Relaxed structures: amorphous SiO2/HfO2 with an oxide layer of 75% Gd and 25% Nb

Each slab has the added oxide between SiO2 below and HfO2 above. Learned potentials melted, quenched and relaxed it. DFT then relaxed only its middle, for up to 12 steps.

A slab (Gd6Hf24Nb2O110Si24), relaxed in r2SCAN:
166
Lattice="10.5 0 0 0 10.5 0 0 0 30" pbc="T T F"
O 4.05 3.231 5.483
O 6.595 4.036 5.556
O 1.349 4.02 5.735
O 7.47 6.649 5.746
O 6.12 1.372 5.893
O 5.039 7.69 5.901
O 3.249 5.728 5.966
Si 5.555 2.891 6.068
O 6.96 9.418 6.103
Si 2.902 4.169 6.215
O 9.084 4.483 6.154
Si 7.578 5.099 6.32
Si 6.583 7.89 6.382
O 8.576 0.774 6.574
Si 0.034 3.964 6.72
Si 3.808 7.034 6.73
Si 7.029 0.372 6.829
O 2.605 8.134 6.84
O 0.008 2.388 7.108
O 0.534 10.145 7.072
Si 9.966 0.881 7.384
O 5.448 2.96 7.674
Si 1.488 8.949 7.725
O 2.979 3.756 7.807
O 0.316 5.029 7.911
O 6.995 5.216 7.855
O 6.71 7.757 8.007
O 4.504 6.445 8.104
O 0.514 7.755 8.281
O 6.599 0.377 8.453
Si 4.164 3.02 8.631
Si 6.077 6.374 8.573
O 2.411 9.719 8.811
O 9.461 0.794 8.914
Si 0.559 6.25 8.922
O 3.743 1.508 9.039
Si 2.506 0.646 9.56
O 1.199 1.562 9.664
O 1.915 5.958 9.76
O 4.606 3.775 9.984
O 9.834 6.304 9.998
Si 6.494 10.421 9.976
O 6.228 5.864 10.096
Si 10.224 1.172 10.334
O 5.979 8.903 10.422
O 7.175 3.415 10.704
Si 5.863 4.428 10.78
O 7.911 10.196 10.806
O 5.553 0.866 10.93
O 9.583 2.516 11.014
O 2.934 0.254 11.085
Si 2.479 6.672 11.116
O 1.835 8.129 11.224
O 4.023 6.522 11.374
O 0.041 0.112 11.488
Si 9.224 6.441 11.469
O 7.963 7.442 11.459
Si 7.241 8.845 11.509
Si 8.45 3.422 11.706
Si 4.311 0.503 11.911
O 8.903 4.949 11.986
O 5.627 4.463 12.37
O 1.901 5.848 12.55
O 10.135 7.145 12.616
Gd 1.597 9.655 12.606
O 4.299 9.557 12.736
O 4.054 1.643 12.958
O 6.844 9.266 13.036
O 8.046 2.882 13.241
Gd 4.216 5.817 13.434
Si 0.864 6.664 13.543
Gd 5.71 2.616 13.867
Si 5.446 9.171 13.866
O 1.686 7.991 14.126
O 5.3 7.654 14.405
O 1.999 3.326 14.736
O 4.628 4.094 14.719
O 9.801 1.848 14.887
Si 8.502 2.852 14.88
O 0.498 6.037 14.957
O 5.239 10.277 15.041
O 2.213 0.372 15.19
Nb 1.135 1.922 15.417
O 8.733 4.285 15.527
O 7.233 2.142 15.618
O 3.484 6.205 15.662
Hf 1.75 7.18 16.13
Hf 3.878 0.061 16.479
Gd 3.405 4.049 16.454
Hf 5.052 7.238 16.484
O 3.468 8.585 16.608
O 4.469 1.98 16.736
O 5.869 5.44 16.795
O 6.648 8.551 16.776
O 1.404 2.317 17.219
Gd 7.919 5.323 17.243
O 1.605 5.458 17.246
O 0.839 8.456 17.335
Gd 6.484 1.779 17.824
O 5.133 10.342 18.197
O 7.99 3.523 18.53
O 5.316 7.397 18.525
O 8.107 7.325 18.642
Nb 6.709 8.799 18.638
O 7.766 0.045 18.684
O 2.52 0.185 18.768
O 3.065 3.724 18.85
O 2.866 7.148 18.953
Hf 1.533 8.733 19.127
Hf 1.61 2.109 19.204
Hf 1.727 5.409 19.183
O 10.3 1.519 19.691
O 0.472 3.891 19.652
O 0.438 6.825 19.67
O 5.244 1.986 19.85
Hf 4.181 0.147 20.139
O 10.363 9.207 20.091
Hf 9.069 3.506 20.208
Hf 8.982 0.161 20.312
O 5.368 5.367 20.261
Hf 4.346 7.138 20.313
Hf 9.175 7.288 20.339
O 5.41 9.017 20.347
Hf 4.356 3.721 20.423
O 8.47 5.39 20.733
O 2.824 1.899 20.815
O 7.956 8.887 20.807
O 2.882 8.981 20.785
O 8.03 1.914 20.873
O 2.899 5.392 20.878
O 9.299 0.17 22.444
O 9.297 3.667 22.446
O 4.046 7.163 22.445
O 9.295 7.165 22.44
O 4.051 0.169 22.451
O 4.048 3.665 22.452
O 1.521 0.168 22.645
O 6.768 0.164 22.642
O 1.518 3.666 22.645
O 6.767 3.664 22.644
O 1.514 7.166 22.634
O 6.765 7.165 22.634
Hf 2.635 1.918 22.936
Hf 7.883 1.915 22.929
Hf 2.631 5.418 22.929
Hf 7.881 5.415 22.923
Hf 2.632 8.915 22.927
Hf 7.881 8.915 22.921
Hf 0.045 0.165 24.032
Hf 5.296 0.163 24.036
Hf 0.043 3.666 24.034
Hf 5.295 3.664 24.037
Hf 0.043 7.165 24.026
Hf 5.295 7.163 24.029
O 3.997 1.918 24.415
O 9.246 1.918 24.406
O 3.996 5.418 24.407
O 9.244 5.421 24.402
O 3.998 8.914 24.401
O 9.247 8.916 24.397
O 1.188 1.916 24.459
O 6.44 1.912 24.455
O 1.187 5.418 24.453
O 6.44 5.416 24.451
O 1.189 8.913 24.451
O 6.441 8.911 24.451

A slab (Gd6Hf24Nb2O110Si24), relaxed in r2SCAN:
166
Lattice="10.5 0 0 0 10.5 0 0 0 29" pbc="T T F"
O 5.556 5.339 5.05
O 2.915 6.08 5.077
O 3.831 10.454 5.089
O 4.749 7.971 5.17
O 6.627 9.704 5.193
O 1.243 9.675 5.324
O 7.293 3.114 5.602
Si 4.431 6.442 5.555
O 9.223 9.119 5.592
Si 5.069 9.499 5.629
O 1.045 4.351 5.711
O 0.517 7.113 5.709
Si 2.395 0.167 5.887
O 1.891 1.73 5.942
O 9.864 2.401 6.013
Si 6.113 4.17 6.048
Si 1.555 5.878 5.966
Si 0.204 8.68 6.101
Si 7.862 9.688 6.27
Si 0.844 2.901 6.447
O 4.822 3.277 6.521
Si 8.362 2.306 6.579
O 8.015 0.734 6.758
O 4.457 6.346 7.169
O 5.171 9.845 7.228
O 6.718 4.893 7.387
O 2.683 10.059 7.374
O 1.917 5.953 7.547
O 7.599 8.615 7.485
O 0.293 8.938 7.707
Si 4.509 2.993 8.1
O 8.348 3.036 8.05
O 0.941 3.118 8.06
Si 3.371 5.82 8.232
Si 4.021 10.445 8.21
O 3.85 1.557 8.299
Si 7.117 3.914 8.631
O 3.652 4.265 8.65
O 1.277 0.523 8.99
O 5.885 2.926 8.953
Si 7.277 8.584 9.117
Si 0.804 9.465 9.084
Si 0.568 1.967 9.226
O 9.522 1.404 9.314
O 5.691 8.31 9.419
O 3.673 6.613 9.604
O 7.985 7.318 9.827
O 1.953 8.588 9.781
O 3.982 10.127 9.782
O 7.647 10.035 9.872
O 7.517 4.753 9.95
O 10.018 9.317 10.015
Si 9.119 0.133 10.266
Si 4.825 7.383 10.431
O 1.084 2.295 10.738
Si 2.923 9.415 10.771
Si 7.486 6.129 10.857
O 5.862 6.431 11.197
O 3.889 8.298 11.544
O 9.771 0.614 11.696
O 2.034 10.399 11.705
Si 0.852 1.086 11.861
O 8.274 6.111 12.221
O 1.072 1.681 13.315
O 0.087 4.591 13.299
O 1.265 7.465 13.619
Gd 3.412 7.895 13.941
O 10.063 9.588 14.003
O 5.737 2.103 14.105
O 4.269 5.831 14.111
O 5.224 9.752 14.084
O 8.986 1.808 14.175
Gd 3.714 3.563 14.325
Gd 9.018 6.035 14.252
Nb 0.105 3.178 14.411
Si 4.945 0.795 14.615
O 3.423 1.264 14.588
Si 0.631 8.499 14.697
Si 9.323 0.317 14.772
O 7.191 4.846 14.781
O 7.173 7.507 15.022
O 2.006 9.27 15.161
O 1.775 3.291 15.319
O 7.854 10.297 15.271
Hf 5.728 5.911 15.527
Gd 7.285 2.81 15.694
O 9.416 4.042 15.664
Nb 6.401 9.092 15.68
O 10.23 7.683 15.791
O 4.769 7.802 15.942
O 10.309 0.716 15.995
O 4.968 4.073 16.036
O 5.376 0.512 16.183
Gd 2.022 0.752 16.247
O 8.658 2.221 17.636
O 6.084 5.925 17.632
O 6.342 9.093 17.634
O 3.533 2.297 17.714
O 8.761 6.091 17.673
O 0.883 2.191 17.82
O 3.63 5.926 17.847
O 0.892 6.029 17.812
O 1.008 9.673 17.79
O 6.099 2.493 17.858
Gd 10.05 4.188 17.887
O 8.942 9.399 17.864
O 3.714 9.538 17.862
Hf 10.046 7.624 17.984
Hf 4.706 4.143 18.134
Hf 9.965 0.641 18.184
Hf 4.772 0.759 18.216
Hf 4.662 7.67 18.151
Hf 2.135 5.916 19.335
Hf 7.438 5.929 19.27
Hf 2.114 2.422 19.392
Hf 7.466 2.421 19.353
Hf 7.542 9.341 19.378
Hf 2.173 9.459 19.387
O 3.262 4.117 19.521
O 8.469 4.17 19.458
O 8.531 0.66 19.65
O 8.569 7.623 19.607
O 3.25 7.695 19.577
O 6.04 0.579 19.736
O 3.286 0.722 19.656
O 0.742 7.747 19.733
O 5.991 7.662 19.728
O 0.809 4.15 19.793
O 5.963 4.252 19.753
O 0.725 0.663 19.852
O 1.886 2.419 21.445
O 7.136 2.419 21.443
O 1.888 5.919 21.447
O 7.137 5.921 21.445
O 1.89 9.414 21.45
O 7.138 9.417 21.445
O 4.61 2.427 21.639
O 9.859 2.418 21.637
O 4.608 5.93 21.641
O 9.86 5.922 21.641
O 4.61 9.425 21.64
O 9.861 9.419 21.64
Hf 0.475 0.67 21.927
Hf 5.725 0.675 21.926
Hf 0.475 4.17 21.927
Hf 5.725 4.178 21.927
Hf 0.479 7.671 21.932
Hf 5.727 7.676 21.929
Hf 3.139 2.425 23.029
Hf 8.387 2.418 23.027
Hf 3.139 5.926 23.033
Hf 8.39 5.92 23.03
Hf 3.142 9.423 23.034
Hf 8.391 9.419 23.03
O 1.844 0.675 23.402
O 7.092 0.673 23.401
O 1.843 4.176 23.403
O 7.093 4.174 23.401
O 1.848 7.67 23.408
O 7.098 7.671 23.403
O 4.285 0.677 23.451
O 9.535 0.669 23.452
O 4.286 4.177 23.453
O 9.535 4.168 23.451
O 4.291 7.678 23.46
O 9.54 7.671 23.458

A slab (Gd6Hf24Nb2O110Si24), relaxed in r2SCAN:
166
Lattice="10.5 0 0 0 10.5 0 0 0 29" pbc="T T F"
O 7.792 6.409 5.129
O 9.318 0.576 5.242
O 5.131 6.697 5.237
O 4.4 3.028 5.319
O 6.5 4.325 5.282
O 0.735 9.336 5.266
O 9.634 3.344 5.412
O 1.735 3.892 5.504
O 2.828 7.731 5.526
O 7.236 1.981 5.567
O 10.344 5.91 5.62
Si 6.416 5.857 5.703
Si 8.843 1.992 5.902
Si 5.953 2.95 5.883
O 9.013 8.357 5.882
Si 0.259 4.372 6.023
Si 9.833 9.723 5.978
Si 9.035 6.769 6.084
Si 2.049 9.017 6.123
Si 3.193 3.701 6.232
O 2.794 10.474 6.231
Si 3.943 6.858 6.339
O 3.531 5.275 6.713
O 6.294 5.914 7.332
O 3.059 2.506 7.354
O 9.304 1.963 7.471
O 5.747 2.725 7.472
Si 2.815 0.906 7.584
O 4.352 7.884 7.575
O 1.593 8.544 7.606
O 9.842 10.011 7.579
O 0.318 4.396 7.65
O 8.743 6.346 7.657
Si 10.226 0.905 8.305
O 1.346 0.961 8.274
Si 7.461 5.685 8.434
O 3.918 0.04 8.469
O 7.516 4.09 8.752
Si 4.265 8.964 8.783
Si 6.506 2.827 8.906
O 1.351 6.308 9.124
Si 1.619 7.911 9.11
Si 0.511 4.904 9.199
O 5.731 8.951 9.403
O 7.177 1.511 9.471
O 7.07 6.617 9.712
O 3.071 8.333 9.728
O 8.345 8.909 9.701
O 9.811 0.597 9.855
O 5.429 3.436 9.944
O 1.262 3.668 9.958
O 0.492 8.616 10.043
Si 6.953 8.193 10.137
O 9.735 5.181 10.233
Si 9.691 9.506 10.352
O 3.371 2.501 11.029
Si 4.905 2.884 11.341
Si 1.917 3.087 11.324
Gd 7.918 1.186 11.473
O 8.392 3.238 11.581
Si 8.98 4.712 11.621
O 6.67 8.444 11.694
O 5.676 1.556 11.9
O 9.474 9.707 11.933
O 1.139 1.847 12.048
O 5.065 4.104 12.411
O 2.026 4.277 12.412
O 8.014 5.803 12.359
O 1.139 6.688 12.908
O 9.999 4.635 13.007
O 1.866 10.013 13.198
Si 1.057 5.166 13.349
Gd 6.001 7.301 13.32
Gd 0.29 8.571 13.341
Si 1.78 1.107 13.376
Gd 5.104 0.573 13.814
O 3.224 1.728 13.843
O 7.456 0.757 13.961
Si 5.24 4.169 14.034
O 4.731 8.868 14.319
O 6.351 5.306 14.358
Hf 8.404 5.342 14.383
O 5.87 2.759 14.521
O 0.828 1.539 14.647
O 3.9 4.561 14.75
O 7.654 7.46 14.669
O 1.22 4.776 14.923
O 10.034 9.382 15.321
O 9.75 6.393 15.37
Nb 7.317 1.793 15.528
O 8.331 3.662 15.544
O 2.036 7.48 15.59
Gd 2.602 3.16 15.728
Hf 3.395 8.787 15.796
O 2.324 10.404 16.061
Nb 0.435 0.35 16.221
O 5.753 0.857 16.181
O 9.164 1.305 16.212
Hf 8.668 8.063 16.27
Hf 1.02 6.066 16.608
O 7.982 9.715 17.187
O 0.807 2.111 17.284
O 2.551 4.901 17.316
O 10.343 7.675 17.345
O 4.122 2.922 17.395
Hf 9.311 2.929 17.468
O 10.255 4.661 17.516
O 4.184 8.538 17.534
O 7.32 2.397 17.654
O 7.547 7.342 17.934
O 0.45 10.125 18.136
Hf 5.477 1.722 18.255
O 3.499 0.652 18.752
Hf 3.791 4.276 18.8
O 5.361 5.46 18.913
O 1.221 6.4 18.889
Hf 7.426 9.214 18.938
Hf 0.448 8.264 19.098
O 5.934 0.004 19.199
Gd 1.422 1.323 19.276
Hf 4.122 9.376 19.268
O 9.759 2.889 19.448
Hf 0.18 4.812 19.52
Hf 7.014 6.234 19.488
O 5.287 2.982 19.743
O 8.862 5.47 19.72
O 2.069 3.498 19.795
O 5.868 8.092 19.828
O 2.24 8.812 19.844
O 9.115 8.58 19.861
O 0.407 1.66 21.463
O 3.905 1.661 21.463
O 7.406 1.661 21.465
O 0.407 6.911 21.455
O 3.908 6.912 21.455
O 7.409 6.912 21.457
O 7.41 9.441 21.649
O 0.408 4.187 21.653
O 3.904 4.187 21.65
O 7.406 4.188 21.653
O 0.407 9.438 21.653
O 3.912 9.44 21.652
Hf 2.155 3.07 21.945
Hf 5.655 3.072 21.942
Hf 9.156 3.072 21.944
Hf 2.159 8.324 21.936
Hf 5.66 8.324 21.936
Hf 9.158 8.323 21.939
Hf 0.408 0.407 23.047
Hf 3.91 0.407 23.046
Hf 7.409 0.408 23.046
Hf 0.408 5.659 23.04
Hf 3.906 5.66 23.038
Hf 7.407 5.66 23.04
O 2.155 1.7 23.421
O 5.653 1.704 23.419
O 9.159 1.702 23.419
O 2.156 6.952 23.408
O 5.657 6.955 23.41
O 9.16 6.953 23.412
O 2.158 4.51 23.47
O 5.655 4.514 23.464
O 9.156 4.512 23.468
O 2.16 9.758 23.466
O 5.662 9.761 23.468
O 9.156 9.759 23.471

A slab (Gd6Hf24Nb2O110Si24), relaxed in r2SCAN:
166
Lattice="10.5 0 0 0 10.5 0 0 0 30" pbc="T T F"
O 3.676 7.601 5.495
O 3.082 10.198 5.629
O 5.307 5.463 5.71
O 2.122 2.226 5.791
O 2.661 4.949 5.785
O 0.123 4.007 5.987
O 5.762 9.239 6.002
Si 3.829 6.07 6.092
O 0.396 0.261 6.22
O 7.866 4.524 6.244
O 7.292 7.121 6.235
Si 4.127 9.036 6.174
O 8.884 2.026 6.345
Si 1.704 3.715 6.348
O 8.358 9.813 6.299
Si 1.979 0.696 6.367
Si 6.698 5.622 6.591
Si 9.169 3.607 6.669
Si 7.172 8.71 6.668
Si 9.377 0.523 6.797
O 3.804 6.419 7.675
O 4.008 9.13 7.79
O 2.336 0.606 7.962
O 1.901 3.538 7.951
O 6.119 5.39 8.143
O 9.402 3.874 8.254
O 7.287 8.563 8.301
O 9.405 0.626 8.424
O 8.967 6.445 8.538
Si 3.455 10.267 8.786
Si 4.685 5.792 8.866
Si 9.754 5.168 9.159
O 0.86 5.498 9.211
Si 8.414 7.812 9.212
O 4.608 0.813 9.309
Si 2.047 4.348 9.36
O 3.636 4.791 9.518
O 9.455 8.933 9.774
Si 9.633 0.09 9.938
O 4.932 7.006 9.937
O 3.097 9.085 9.944
O 0.645 0.419 10.449
O 7.504 7.425 10.567
O 1.744 3.556 10.698
O 9.291 4.914 10.664
O 8.53 0.823 10.896
Si 4.518 1.273 10.91
Si 3.741 7.977 10.887
O 4.049 2.781 11.184
Si 6.107 7.057 11.233
O 2.649 6.913 11.39
O 3.262 0.396 11.502
O 5.956 0.966 11.563
O 7.294 3.227 11.67
Si 1.62 0.467 11.795
Si 7.459 1.593 11.893
O 6.031 5.615 11.899
O 5.06 8.183 11.878
Si 2.691 3.12 12.097
Si 9.66 4.89 12.247
O 1.555 1.925 12.512
O 0.29 6.083 12.475
Si 6.933 4.46 12.724
Si 1.919 6.148 12.669
O 1.166 9.75 12.689
O 10.018 3.459 12.838
O 2.497 4.648 12.838
O 8.294 5.363 13.013
O 7.739 1.348 13.449
O 3.599 2.741 13.58
O 6.236 3.946 14.039
O 2.182 7.058 13.958
Gd 0.365 8.616 14.3
Hf 10.256 2.466 14.589
Gd 5.997 1.901 14.796
Nb 2.774 3.563 15.122
O 8.829 8.642 15.102
O 0.835 4.208 15.172
O 10.076 0.43 15.293
O 1.586 1.938 15.453
O 8.912 3.294 15.66
O 3.372 5.252 15.746
O 1.927 9.064 15.688
O 4.91 10.439 15.658
Hf 2.616 7.079 16.019
O 7.385 0.919 16.185
O 4.026 2.541 16.229
Gd 9.615 5.256 16.341
O 0.614 6.935 16.265
Nb 8.652 10.098 16.256
Gd 2.747 0.383 16.474
O 4.328 8.1 16.64
Si 5.45 9.307 16.66
O 6.965 8.735 16.8
O 9.185 9.512 18.145
O 2.523 6.836 18.15
O 9.06 6.756 18.18
O 2.088 1.548 18.313
O 5.235 9.755 18.259
O 6 1.71 18.425
O 9.33 1.666 18.439
O 2.087 4.144 18.423
O 9.433 4.181 18.36
Gd 0.548 8.051 18.367
O 2.414 9.471 18.437
Gd 4.135 2.984 18.501
O 6.076 4.3 18.471
O 5.791 7.125 18.656
Hf 7.574 7.983 18.73
Hf 7.596 2.818 18.843
Hf 0.552 2.807 18.877
Hf 3.987 8.091 18.865
Hf 2.292 5.456 19.933
Hf 9.318 0.248 19.965
Hf 2.275 0.261 19.985
Hf 5.737 0.374 19.954
Hf 5.786 5.55 19.998
Hf 9.308 5.497 19.975
O 0.554 6.547 19.968
O 3.997 1.37 20.092
O 7.512 9.35 20.237
O 0.537 1.397 20.316
O 7.582 1.377 20.291
O 3.952 6.638 20.258
O 7.612 6.601 20.258
O 0.442 9.386 20.328
O 7.668 4.061 20.435
O 4.05 4.192 20.394
O 0.497 4.073 20.464
O 4.057 9.367 20.464
O 2.284 5.242 22.069
O 5.787 5.245 22.071
O 9.276 5.244 22.073
O 2.283 10.491 22.064
O 5.783 10.494 22.059
O 9.274 10.493 22.061
O 2.287 2.714 22.258
O 5.784 2.716 22.263
O 9.282 2.717 22.261
O 2.286 7.963 22.26
O 5.788 7.963 22.264
O 9.285 7.963 22.26
Hf 0.535 3.83 22.55
Hf 0.534 9.078 22.546
Hf 4.038 9.077 22.544
Hf 7.535 9.079 22.544
Hf 4.036 3.83 22.551
Hf 7.533 3.833 22.554
Hf 2.285 1.241 23.648
Hf 5.783 1.239 23.647
Hf 9.281 1.242 23.647
Hf 2.286 6.493 23.652
Hf 5.787 6.492 23.657
Hf 9.284 6.494 23.656
O 0.536 5.196 24.024
O 4.035 5.196 24.026
O 7.532 5.196 24.035
O 0.527 10.446 24.017
O 4.037 10.443 24.017
O 7.53 10.446 24.019
O 0.536 2.386 24.07
O 4.032 2.386 24.077
O 7.533 2.388 24.077
O 0.535 7.639 24.075
O 4.036 7.638 24.075
O 7.538 7.641 24.079

A slab (Gd6Hf24Nb2O110Si24), relaxed in r2SCAN:
166
Lattice="10.5 0 0 0 10.5 0 0 0 30" pbc="T T F"
O 2.317 4.683 5.479
O 10.159 4.002 5.641
O 4.77 3.497 5.672
O 4.715 6.122 5.749
O 7.372 3.883 6.031
Si 3.841 4.795 6.071
O 1.594 2.268 6.252
Si 1.159 3.825 6.267
O 6.919 7.622 6.283
O 6.469 1.469 6.504
O 2.811 0.039 6.625
Si 6.066 3.047 6.555
Si 8.874 3.632 6.593
O 8.157 9.908 6.625
Si 5.41 7.195 6.759
O 4.389 8.449 6.827
O 8.982 2.022 6.886
O 9.612 7.793 7.039
Si 7.846 0.887 7.182
Si 8.081 8.376 7.167
Si 2.26 1.358 7.401
Si 3.17 9.232 7.518
O 3.602 4.779 7.67
O 1.856 8.238 7.685
O 1.033 4.197 7.854
O 8.996 4.578 7.915
O 5.712 3.369 8.127
O 3.384 2.216 8.213
Si 0.318 7.854 8.16
O 5.585 6.609 8.274
O 1.217 0.791 8.504
Si 4.162 3.597 8.613
O 7.567 8.204 8.726
O 7.768 0.681 8.767
Si 10.361 4.846 8.768
O 0.245 6.421 8.934
O 3.718 9.927 8.894
O 10.392 9.069 9.136
Si 6.736 6.979 9.384
O 7.602 5.707 9.892
O 7.729 3.049 10.077
Si 7.619 1.442 10.2
O 3.974 3.689 10.206
O 9.97 4.336 10.243
Gd 0.294 0.221 10.256
Si 3.289 10.244 10.44
Si 8.362 4.437 10.564
O 2.685 1.271 10.677
O 6.182 7.573 10.84
O 6.235 1.108 10.899
O 2.057 9.327 11.034
O 8.822 0.826 11.098
Si 3.221 2.722 11.322
O 4.46 10.041 11.521
O 2.044 3.542 11.992
Si 5.266 0.824 12.161
O 8.306 4.66 12.173
Si 6.757 7.903 12.281
O 4.354 2.156 12.359
O 1.187 7.244 12.461
Si 1.384 8.818 12.511
O 7.755 9.041 12.592
O 0.037 9.747 12.578
O 7.853 2.161 13.004
O 4.277 5.314 12.975
Hf 8.799 0.349 13.132
Gd 2.127 5.41 13.108
Si 7.988 3.674 13.421
O 6.357 6.893 13.436
O 5.846 0.328 13.546
O 10.428 1.602 13.746
O 2.467 9.211 13.705
Si 5.509 5.507 13.937
O 6.622 4.302 14.101
O 9.065 3.789 14.675
O 8.117 0.414 15.017
O 1.43 4.234 14.979
Nb 0.344 2.659 15.163
O 2.393 7.054 15.234
Si 2.886 8.593 15.156
O 5.027 5.803 15.456
O 4.515 8.712 15.503
Gd 5.895 0.239 15.661
O 9.838 8.469 15.794
O 1.852 1.652 15.894
O 7.499 6.087 16.189
O 2.213 9.562 16.308
O 6.021 2.374 16.496
Gd 7.685 3.744 16.51
Nb 9.086 7.04 16.647
Hf 5.715 7.359 16.553
O 7.13 8.822 16.57
O 9.797 2.063 16.774
Gd 2.375 5.526 16.762
O 10.336 5.661 16.817
Gd 8.936 10.213 16.828
Si 2.441 0.549 16.915
O 4.009 0.816 17.262
O 4.112 6.702 17.711
O 1.546 0.68 18.305
O 6.725 0.679 18.322
Hf 5.247 2.118 18.391
O 3.864 3.91 18.363
O 9.09 3.869 18.516
O 1.476 6.791 18.469
O 6.434 6.935 18.491
O 1.169 3.853 18.572
O 6.443 3.933 18.553
O 9.129 7.385 18.558
O 9.376 0.27 18.944
Hf 10.328 2.111 18.893
Hf 5.05 5.466 18.99
Hf 10.413 5.519 19.013
O 3.588 9.081 19.742
O 3.674 1.877 19.886
Hf 2.57 3.701 20.04
Hf 7.631 7.225 20.047
Hf 2.494 0.174 20.1
Hf 7.696 0.5 20.051
Hf 7.771 3.845 20.139
Hf 2.459 7.465 20.064
O 3.59 5.639 20.298
O 8.941 2.213 20.38
O 8.888 5.602 20.363
O 1.166 2.077 20.52
O 6.386 2.131 20.481
O 7.024 9.095 20.465
O 1.103 5.488 20.619
O 6.378 5.579 20.605
O 1.201 9.053 20.592
O 2.349 0.326 22.197
O 7.601 0.319 22.205
O 2.347 3.827 22.201
O 7.598 3.824 22.204
O 2.343 7.335 22.199
O 7.595 7.323 22.203
O 5.075 0.325 22.398
O 10.324 0.326 22.392
O 5.075 3.826 22.398
O 10.322 3.827 22.393
O 5.07 7.326 22.395
O 10.319 7.328 22.392
Hf 0.94 2.077 22.682
Hf 6.19 2.075 22.691
Hf 0.936 5.579 22.683
Hf 6.187 5.577 22.689
Hf 0.939 9.077 22.681
Hf 6.188 9.075 22.688
Hf 3.602 0.324 23.782
Hf 8.857 0.323 23.784
Hf 3.603 3.825 23.785
Hf 8.855 3.824 23.786
Hf 3.6 7.327 23.783
Hf 8.852 7.325 23.785
O 2.311 2.078 24.154
O 4.751 2.075 24.211
O 7.564 2.077 24.16
O 10.004 2.074 24.205
O 2.307 5.581 24.154
O 4.748 5.576 24.211
O 7.561 5.577 24.159
O 10.001 5.576 24.208
O 2.31 9.082 24.155
O 4.75 9.073 24.21
O 7.561 9.075 24.161
O 10.003 9.076 24.208
